Relaxed structures: Pnma SrNbO3(100) on P6/mmm ZrB2(10-11)

2 cells of SrNbO3(100) on 6 of ZrB2(10-11), with [011] along [1-210]; the film is strained by −3.4% and −3.7% in the plane and +3.5% along its normal. The learned potential PET-MAD placed the film on the substrate, for up to three pairs of terminations. DFT then relaxed up to 6 Å on each side of the interface, with the rest of the substrate held and the rest of the film rigid, and the same atoms of each slab alone.

The interface (72 B, 20 Nb, 60 O, 20 Sr and 36 Zr atoms), relaxed in r2SCAN+rVV10:
208
Lattice="-9.4937 0 0 -3.1646 -8.965 0 0 0 40.96" pbc="T T F"
B -9.492 -6.495 6.663
B -6.327 -6.495 6.663
B -3.163 -6.495 6.663
B -7.91 -2.013 6.663
B -4.745 -2.013 6.663
B -1.581 -2.013 6.663
Zr -11.076 -8.394 6.911
Zr -7.911 -8.394 6.911
Zr -4.746 -8.394 6.911
Zr -9.493 -3.911 6.911
Zr -6.329 -3.911 6.911
Zr -3.164 -3.911 6.911
B -11.074 -5.885 7.14
B -7.91 -5.885 7.14
B -4.745 -5.885 7.14
B -9.492 -1.402 7.14
B -6.327 -1.402 7.14
B -3.163 -1.402 7.14
B -11.075 -4.738 8.69
B -7.911 -4.738 8.69
B -4.746 -4.738 8.69
B -9.493 -0.256 8.69
B -6.329 -0.256 8.69
B -3.164 -0.256 8.69
Zr -9.494 -6.7 9.086
Zr -6.33 -6.7 9.086
Zr -3.165 -6.7 9.086
Zr -7.912 -2.218 9.086
Zr -4.747 -2.218 9.086
Zr -1.583 -2.218 9.086
B -11.076 -8.658 9.395
B -7.912 -8.658 9.395
B -4.747 -8.658 9.395
B -9.494 -4.175 9.395
B -6.329 -4.175 9.395
B -3.165 -4.175 9.395
B -11.076 -7.543 10.865
B -7.911 -7.543 10.865
B -4.746 -7.543 10.865
B -9.493 -3.06 10.865
B -6.329 -3.06 10.865
B -3.164 -3.06 10.865
Zr -11.076 -5.016 11.219
Zr -7.911 -5.016 11.219
Zr -4.747 -5.016 11.219
Zr -9.493 -0.533 11.219
Zr -6.329 -0.533 11.219
Zr -3.164 -0.533 11.219
B -9.494 -6.989 11.576
B -6.329 -6.989 11.576
B -3.165 -6.989 11.576
B -7.911 -2.506 11.576
B -4.747 -2.506 11.576
B -1.582 -2.506 11.576
B -9.494 -5.872 13.022
B -6.329 -5.872 13.022
B -3.165 -5.872 13.022
B -7.911 -1.389 13.022
B -4.747 -1.389 13.022
B -1.582 -1.389 13.022
Zr -11.075 -7.827 13.383
Zr -7.912 -7.833 13.386
Zr -4.745 -7.832 13.379
Zr -9.496 -3.353 13.39
Zr -6.333 -3.351 13.391
Zr -3.164 -3.349 13.384
B -11.075 -5.306 13.739
B -7.915 -5.308 13.741
B -4.749 -5.309 13.74
B -9.493 -0.825 13.742
B -6.33 -0.825 13.743
B -3.164 -0.826 13.732
B -9.492 -8.668 15.192
B -6.324 -8.686 15.185
B -3.161 -8.669 15.21
B -7.914 -4.194 15.215
B -4.751 -4.186 15.203
B -1.585 -4.197 15.198
Zr -6.331 -6.138 15.533
Zr -7.911 -1.656 15.547
Zr -9.487 -6.142 15.571
Zr -3.154 -6.146 15.566
Zr -4.747 -1.676 15.578
Zr -1.589 -1.669 15.562
B -11.07 -8.102 15.928
B -7.893 -8.131 15.892
B -4.751 -8.111 15.893
B -9.485 -3.641 15.917
B -6.362 -3.636 15.936
B -3.167 -3.634 15.914
B -7.885 -6.984 17.302
B -4.754 -6.964 17.317
B -9.495 -2.495 17.338
B -11.066 -6.971 17.436
B -6.355 -2.474 17.414
B -3.183 -2.498 17.446
Zr -4.761 -4.431 17.645
Zr -6.287 -8.915 17.739
Zr -3.18 -8.899 17.695
Zr -9.45 -8.91 17.765
Zr -1.566 -4.391 17.767
Zr -7.9 -4.402 17.901
B -9.387 -6.446 18.027
B -6.342 -6.394 17.985
B -7.972 -1.86 18.003
B -1.556 -1.908 18.009
B -3.216 -6.421 18.066
B -4.807 -1.976 18.073
Nb -7.813 -7.375 19.656
Nb -4.956 -6.706 19.703
Nb -9.617 -2.597 19.721
O -10.896 -4.253 19.818
O -6.007 -8.409 19.881
Nb -6.699 -2.028 19.865
O -9.177 -8.892 19.968
O -8.009 -3.788 20.052
Sr -10.922 -6.653 20.32
Sr -3.388 -2.81 20.384
O -4.848 -5.659 21.413
O -0.978 -2.471 21.554
O -7.866 -1.178 21.607
O -7.593 -7.442 21.699
O -5.763 -3.017 21.654
O -2.921 -7.588 22.011
O -9.606 -5.494 22.152
O -3.219 -1.049 22.166
Sr -8.396 -3.364 22.724
Sr -5.36 -7.789 22.815
Nb -5.24 -4.402 22.956
O -3.386 -3.635 22.961
Nb -8.455 -0.013 23.009
Nb -8.476 -6.623 23.12
Nb -2.058 -2.126 23.14
O -9.919 -8.005 23.243
Sr -5.341 -1.042 23.192
O -6.99 -5.296 23.281
Sr -2.132 -5.655 23.446
O -0.726 -0.709 23.497
O -4.54 -5.754 24.425
O -10.514 -3.349 24.43
O -7.392 -7.802 24.485
O -7.75 -1.326 24.463
O -5.76 -3.264 24.598
O -12.087 -7.806 24.805
O -2.942 -1.398 24.828
O -9.241 -5.84 24.855
Sr -6.811 -5.6 25.907
Sr -0.481 -1.118 25.907
Nb -6.829 -8.935 26.033
Nb -3.664 -6.694 26.032
O -2.236 -5.357 25.988
Nb -9.993 -4.452 26.033
Nb -6.829 -2.211 26.032
O -5.4 -0.875 25.988
O -5.096 -8.03 26.075
O -8.26 -3.548 26.075
Sr -10.011 -7.786 26.157
Sr -3.682 -3.304 26.157
O -7.533 -7.606 27.39
O -4.682 -5.59 27.392
O -1.204 -3.123 27.39
O -7.847 -1.108 27.392
O -2.787 -7.609 27.61
O -9.428 -5.589 27.611
O -5.951 -3.126 27.61
O -3.099 -1.106 27.611
O -9.826 -8.055 28.749
O -3.497 -3.573 28.749
Sr -5.271 -7.78 28.833
Sr -8.436 -3.297 28.833
Nb -11.554 -8.924 28.959
Nb -8.43 -6.711 28.96
Nb -5.225 -4.441 28.959
Nb -2.1 -2.229 28.96
Sr -2.065 -5.601 29.093
O -6.981 -5.361 29.085
Sr -5.23 -1.118 29.093
O -0.652 -0.879 29.085
O -7.413 -7.914 30.211
O -4.439 -5.802 30.217
O -10.578 -3.432 30.211
O -7.604 -1.319 30.217
O -11.956 -7.763 30.545
O -9.389 -5.951 30.548
O -5.626 -3.28 30.545
O -3.06 -1.469 30.548
O -5.085 -8.046 31.499
O -8.25 -3.564 31.499
Sr -6.821 -5.585 31.771
Sr -0.492 -1.103 31.771
Nb -3.637 -6.719 31.879
O -2.264 -5.317 31.892
Nb -9.977 -4.487 31.878
Nb -6.801 -2.236 31.879
O -5.429 -0.835 31.892
Nb -3.648 -0.004 31.878
Sr -10.007 -7.789 32.562
Sr -3.678 -3.307 32.562
O -7.334 -7.603 33.092
O -4.755 -5.782 33.097
O -10.499 -3.121 33.092
O -7.92 -1.299 33.097
O -3.022 -7.867 33.268
O -9.109 -5.449 33.272
O -6.187 -3.385 33.268
O -2.78 -0.967 33.272
Sr -5.237 -7.827 34.353
Sr -8.401 -3.345 34.353

The strained slab of Pnma SrNbO3(100) alone (20 Nb, 60 O and 20 Sr atoms), relaxed in r2SCAN+rVV10:
100
Lattice="-9.4937 0 0 -3.1646 -8.965 0 0 0 28.8" pbc="T T F"
O -7.694 -8.429 6.87
O -3.898 -5.734 6.867
O -8.374 -3.429 6.854
O -4.683 -8.652 7.241
Sr -9.752 -7.919 7.978
Sr -3.691 -3.624 7.977
Nb -6.417 -8.788 8.067
Nb -3.981 -7.058 8.065
Nb -9.507 -4.234 8.171
Nb -7.239 -2.624 8.168
O -12.007 -7.646 9.248
O -3.192 -1.406 9.245
O -9.379 -5.795 9.363
O -1.346 -3.516 9.384
O -5.816 -3.267 9.368
O -7.467 -1.124 9.38
O -7.535 -8.026 9.585
O -4.324 -5.746 9.582
O -0.64 -0.935 10.699
Nb -11.586 -8.955 10.801
Nb -2.099 -2.235 10.802
Nb -8.406 -6.742 10.875
Sr -2.063 -5.63 10.898
O -6.94 -5.457 10.865
Nb -5.243 -4.501 10.874
Sr -5.238 -1.155 10.899
O -9.895 -8.003 11.012
O -3.559 -3.514 11.014
Sr -5.29 -7.791 11.078
Sr -8.415 -3.367 11.085
O -2.824 -7.788 12.322
O -9.3 -5.665 12.349
O -5.957 -3.299 12.35
O -10.621 -3.224 12.286
O -7.814 -1.238 12.283
O -2.954 -1.155 12.322
O -7.479 -7.703 12.353
O -4.645 -5.697 12.351
Sr -6.842 -5.596 13.675
Sr -0.513 -1.113 13.675
Nb -6.861 -8.931 13.801
O -5.127 -8.026 13.842
Nb -3.696 -6.689 13.8
O -2.268 -5.353 13.755
Nb -10.025 -4.448 13.801
O -8.292 -3.544 13.842
Nb -6.86 -2.207 13.8
O -5.432 -0.871 13.755
Sr -10.043 -7.782 13.925
Sr -3.714 -3.299 13.925
O -7.565 -7.601 15.158
O -4.714 -5.586 15.16
O -1.236 -3.119 15.158
O -7.878 -1.104 15.16
O -2.818 -7.604 15.378
O -9.46 -5.585 15.379
O -5.983 -3.122 15.378
O -3.13 -1.102 15.379
O -9.858 -8.051 16.517
O -3.529 -3.568 16.517
Sr -5.303 -7.775 16.6
Sr -8.467 -3.293 16.6
Nb -11.586 -8.92 16.727
Nb -8.461 -6.707 16.727
Nb -5.257 -4.437 16.727
Nb -2.132 -2.224 16.727
Sr -2.097 -5.596 16.86
O -7.012 -5.357 16.853
Sr -5.261 -1.114 16.86
O -0.683 -0.875 16.853
O -7.445 -7.91 17.979
O -4.471 -5.798 17.985
O -10.61 -3.428 17.979
O -7.635 -1.315 17.985
O -11.987 -7.758 18.313
O -9.421 -5.947 18.316
O -5.658 -3.276 18.313
O -3.092 -1.465 18.316
O -5.117 -8.042 19.267
O -8.282 -3.559 19.267
Sr -6.853 -5.581 19.539
Sr -0.524 -1.098 19.539
Nb -3.668 -6.715 19.647
Nb -10.009 -4.482 19.646
Nb -6.833 -2.232 19.647
Nb -3.68 0 19.646
O -2.296 -5.313 19.659
O -5.461 -0.83 19.659
Sr -10.039 -7.785 20.33
Sr -3.71 -3.302 20.33
O -7.366 -7.599 20.86
O -4.787 -5.777 20.865
O -10.53 -3.116 20.86
O -7.952 -1.295 20.865
O -3.054 -7.863 21.036
O -9.141 -5.445 21.04
O -6.218 -3.38 21.036
O -2.812 -0.962 21.04
Sr -5.268 -7.823 22.121
Sr -8.433 -3.341 22.121

The interface (72 B, 20 Nb, 60 O, 20 Sr and 36 Zr atoms), relaxed in r2SCAN+rVV10:
208
Lattice="-9.4937 0 0 -3.1646 -8.965 0 0 0 40.32" pbc="T T F"
B -9.492 -6.495 6.86
B -6.327 -6.495 6.86
B -3.163 -6.495 6.86
B -7.91 -2.013 6.86
B -4.745 -2.013 6.86
B -1.581 -2.013 6.86
Zr -11.076 -8.394 7.108
Zr -7.911 -8.394 7.108
Zr -4.746 -8.394 7.108
Zr -9.493 -3.911 7.108
Zr -6.329 -3.911 7.108
Zr -3.164 -3.911 7.108
B -11.074 -5.885 7.337
B -7.91 -5.885 7.337
B -4.745 -5.885 7.337
B -9.492 -1.402 7.337
B -6.327 -1.402 7.337
B -3.163 -1.402 7.337
B -11.075 -4.738 8.886
B -7.911 -4.738 8.886
B -4.746 -4.738 8.886
B -9.493 -0.256 8.886
B -6.329 -0.256 8.886
B -3.164 -0.256 8.886
Zr -9.494 -6.7 9.283
Zr -6.33 -6.7 9.283
Zr -3.165 -6.7 9.283
Zr -7.912 -2.218 9.283
Zr -4.747 -2.218 9.283
Zr -1.583 -2.218 9.283
B -11.076 -8.658 9.592
B -7.912 -8.658 9.592
B -4.747 -8.658 9.592
B -9.494 -4.175 9.592
B -6.329 -4.175 9.592
B -3.165 -4.175 9.592
B -11.076 -7.543 11.061
B -7.911 -7.543 11.061
B -4.746 -7.543 11.061
B -9.493 -3.06 11.061
B -6.329 -3.06 11.061
B -3.164 -3.06 11.061
Zr -11.076 -5.016 11.416
Zr -7.911 -5.016 11.416
Zr -4.747 -5.016 11.416
Zr -9.493 -0.533 11.416
Zr -6.329 -0.533 11.416
Zr -3.164 -0.533 11.416
B -9.494 -6.989 11.773
B -6.329 -6.989 11.773
B -3.165 -6.989 11.773
B -7.911 -2.506 11.773
B -4.747 -2.506 11.773
B -1.582 -2.506 11.773
B -9.494 -5.872 13.219
B -6.329 -5.872 13.219
B -3.165 -5.872 13.219
B -7.911 -1.389 13.219
B -4.747 -1.389 13.219
B -1.582 -1.389 13.219
Zr -11.069 -7.839 13.574
Zr -7.912 -7.832 13.596
Zr -4.754 -7.834 13.57
Zr -9.483 -3.353 13.58
Zr -3.166 -3.352 13.579
Zr -6.335 -3.346 13.588
B -11.065 -5.311 13.934
B -4.762 -5.309 13.941
B -9.489 -0.825 13.932
B -6.332 -0.827 13.942
B -3.169 -0.825 13.938
B -7.902 -5.311 13.955
B -9.497 -8.669 15.402
B -6.334 -8.665 15.392
B -3.17 -8.658 15.369
B -7.898 -4.187 15.429
B -4.753 -4.195 15.395
B -1.575 -4.195 15.38
Zr -3.168 -6.156 15.694
Zr -4.761 -1.659 15.746
Zr -1.58 -1.673 15.733
Zr -6.32 -6.157 15.824
Zr -9.483 -6.145 15.762
Zr -7.909 -1.66 15.792
B -11.07 -8.103 16.102
B -4.759 -8.108 16.098
B -3.17 -3.654 16.07
B -9.461 -3.629 16.134
B -7.924 -8.106 16.151
B -6.326 -3.637 16.156
B -11.082 -6.957 17.532
B -3.161 -2.514 17.459
B -4.722 -6.954 17.614
B -9.498 -2.466 17.602
B -6.323 -2.478 17.572
B -7.904 -6.986 17.675
Zr -1.571 -4.426 17.846
Zr -3.209 -8.853 17.852
Zr -3.186 -0.004 17.912
Zr -9.571 -8.924 17.961
Zr -7.861 -4.416 18.02
Zr -4.65 -4.426 18.013
B -3.125 -6.329 18.069
B -4.721 -2.014 18.155
B -1.601 -1.967 18.182
B -9.521 -6.453 18.283
B -8.001 -1.856 18.349
B -6.28 -6.489 18.478
O -9.638 -5.421 19.322
Nb -3.117 -2.418 19.773
O -3.076 -8.286 19.922
O -6.925 -3.927 20.001
O -3.707 -0.361 20.03
Nb -7.965 -7.624 20.118
O -9.724 -8.845 20.246
O -4.173 -4.127 20.302
Nb -8.436 -0.83 20.472
Nb -5.881 -5.359 20.641
Sr -2.323 -6.174 20.838
Sr -5.622 -2.012 21.037
O -10.054 -1.729 21.013
Sr -9.036 -3.991 21.13
Sr -5.032 -8.649 21.211
O -7.584 -6.092 21.309
O -4.73 -6.367 22.153
O -7.763 -1.874 22.217
O -3.306 -1.895 22.333
O -7.83 -8.461 22.387
O -1.691 -4.112 22.438
O -9.948 -6.511 22.54
O -12.32 -8.365 22.599
O -6.117 -4.096 22.554
Sr -0.778 -1.888 23.533
Sr -7.175 -6.331 23.665
O -8.65 -4.225 23.721
Sr -3.944 -3.954 23.676
Nb -3.952 -0.68 23.693
O -5.347 -8.736 23.784
Sr -10.214 -8.575 23.79
Nb -3.89 -7.369 23.832
Nb -10.39 -5.213 23.79
Nb -7.095 -2.959 23.793
O -5.627 -1.669 23.868
O -2.666 -5.928 24.24
O -8.141 -1.861 25.131
O -7.779 -8.354 25.179
O -5.09 -6.396 25.167
O -1.377 -3.784 25.228
O -3.075 -8.344 25.352
O -9.716 -6.324 25.353
O -6.239 -3.861 25.352
O -3.387 -1.841 25.353
Sr -5.551 -8.521 26.587
Sr -8.716 -4.039 26.587
O -10.13 -8.766 26.662
Nb -8.699 -7.428 26.711
Nb -5.534 -5.188 26.71
O -3.801 -4.284 26.662
Nb -2.37 -2.946 26.711
Nb -8.699 -0.706 26.71
Sr -2.351 -6.335 26.835
O -7.27 -6.093 26.758
Sr -5.516 -1.852 26.835
O -0.941 -1.61 26.758
O -7.686 -8.537 28.069
O -4.831 -6.516 28.067
O -10.85 -4.054 28.069
O -7.995 -2.034 28.067
O -12.431 -8.533 28.287
O -9.579 -6.518 28.292
O -6.102 -4.05 28.287
O -3.25 -2.035 28.292
Sr -7.112 -6.32 29.44
Sr -0.783 -1.837 29.44
O -2.528 -6.084 29.587
O -5.693 -1.602 29.587
O -5.385 -8.759 29.677
Nb -3.947 -7.426 29.658
Nb -10.283 -5.19 29.658
O -8.55 -4.277 29.677
Nb -7.111 -2.944 29.658
Nb -3.954 -0.707 29.658
Sr -10.315 -8.502 29.844
Sr -3.985 -4.019 29.844
O -7.857 -8.235 30.882
O -5.058 -6.251 30.878
O -1.528 -3.753 30.882
O -8.223 -1.768 30.878
O -3.115 -8.323 31.256
O -9.72 -6.279 31.255
O -6.28 -3.84 31.256
O -3.391 -1.796 31.255
Sr -5.505 -8.594 32.412
Sr -8.67 -4.111 32.412
O -10.157 -8.726 32.48
O -3.828 -4.244 32.48
Nb -8.555 -7.566 32.612
Nb -5.446 -5.372 32.608
Nb -2.226 -3.084 32.612
Nb -8.61 -0.889 32.608
O -7.306 -6.037 32.798
O -0.977 -1.555 32.798
Sr -11.747 -6.463 32.894
Sr -5.418 -1.981 32.894
O -7.652 -8.77 33.658
O -4.616 -6.629 33.654
O -10.817 -4.287 33.658
O -7.78 -2.146 33.654

The strained slab of Pnma SrNbO3(100) alone (20 Nb, 60 O and 20 Sr atoms), relaxed in r2SCAN+rVV10:
100
Lattice="-9.4937 0 0 -3.1646 -8.965 0 0 0 28" pbc="T T F"
O -6.441 -3.725 7.04
O -3.193 -1.422 7.042
O -3.075 -8.123 7.17
O -9.669 -6.069 7.17
O -6.614 -0.027 7.327
Sr -5.401 -8.328 7.964
Sr -8.699 -3.944 7.964
Nb -5.62 -4.96 8.128
O -3.815 -3.986 8.113
Nb -2.306 -2.61 8.131
Nb -8.936 -7.419 8.161
O -7.093 -6.225 8.209
Sr -2.42 -5.972 8.175
Sr -5.34 -1.837 8.21
O -0.621 -1.643 8.209
Nb -8.377 -0.299 8.161
O -7.707 -8.586 9.397
O -7.688 -1.849 9.396
O -4.672 -6.392 9.498
O -10.763 -3.985 9.499
O -12.344 -8.582 9.896
O -9.309 -6.432 9.897
O -5.973 -4.051 9.858
O -3.037 -1.973 9.86
Sr -7 -6.24 10.876
Sr -0.635 -1.733 10.876
Nb -3.849 -7.31 11.05
O -2.397 -6 11.007
O -5.329 -8.598 11.096
Nb -10.174 -5.065 11.05
O -8.466 -4.098 11.098
Nb -6.999 -2.817 11.067
O -5.549 -1.536 11.084
Nb -3.859 -0.592 11.069
Sr -10.2 -8.392 11.242
Sr -3.848 -3.943 11.205
O -7.731 -8.213 12.42
O -4.855 -6.191 12.431
O -1.396 -3.741 12.432
O -8.028 -1.7 12.419
O -2.978 -8.207 12.643
O -9.619 -6.188 12.644
O -6.143 -3.725 12.643
O -3.29 -1.705 12.644
Sr -5.455 -8.385 13.879
Sr -8.619 -3.902 13.879
O -10.033 -8.63 13.953
Nb -8.602 -7.292 14.002
O -7.174 -5.956 14.049
Nb -5.438 -5.052 14.001
O -3.704 -4.147 13.953
Nb -2.273 -2.809 14.002
O -0.845 -1.474 14.049
Nb -8.602 -0.569 14.001
Sr -2.255 -6.198 14.126
Sr -5.419 -1.716 14.126
O -7.589 -8.4 15.36
O -4.734 -6.38 15.358
O -10.754 -3.917 15.36
O -7.899 -1.897 15.358
O -12.334 -8.396 15.578
O -9.483 -6.381 15.583
O -6.005 -3.914 15.578
O -3.154 -1.899 15.583
Sr -7.016 -6.183 16.731
Sr -0.687 -1.701 16.731
Nb -3.85 -7.29 16.949
O -2.432 -5.948 16.878
Nb -10.187 -5.053 16.95
Nb -7.014 -2.807 16.949
O -5.596 -1.465 16.878
Nb -3.857 -0.571 16.95
O -5.289 -8.623 16.968
O -8.453 -4.141 16.968
Sr -10.218 -8.365 17.135
Sr -3.889 -3.883 17.135
O -7.76 -8.099 18.173
O -4.962 -6.114 18.169
O -1.431 -3.616 18.173
O -8.126 -1.632 18.169
O -3.019 -8.186 18.547
O -9.623 -6.142 18.546
O -6.183 -3.704 18.547
O -3.294 -1.66 18.546
Sr -5.409 -8.457 19.703
Sr -8.573 -3.975 19.703
O -10.061 -8.59 19.771
O -3.731 -4.107 19.771
Nb -8.459 -7.43 19.903
Nb -5.349 -5.235 19.899
Nb -2.13 -2.947 19.903
Nb -8.514 -0.753 19.899
O -7.21 -5.901 20.089
O -0.881 -1.418 20.089
Sr -11.65 -6.327 20.185
Sr -5.321 -1.844 20.185
O -7.556 -8.633 20.949
O -4.519 -6.492 20.945
O -10.72 -4.151 20.949
O -7.684 -2.01 20.945
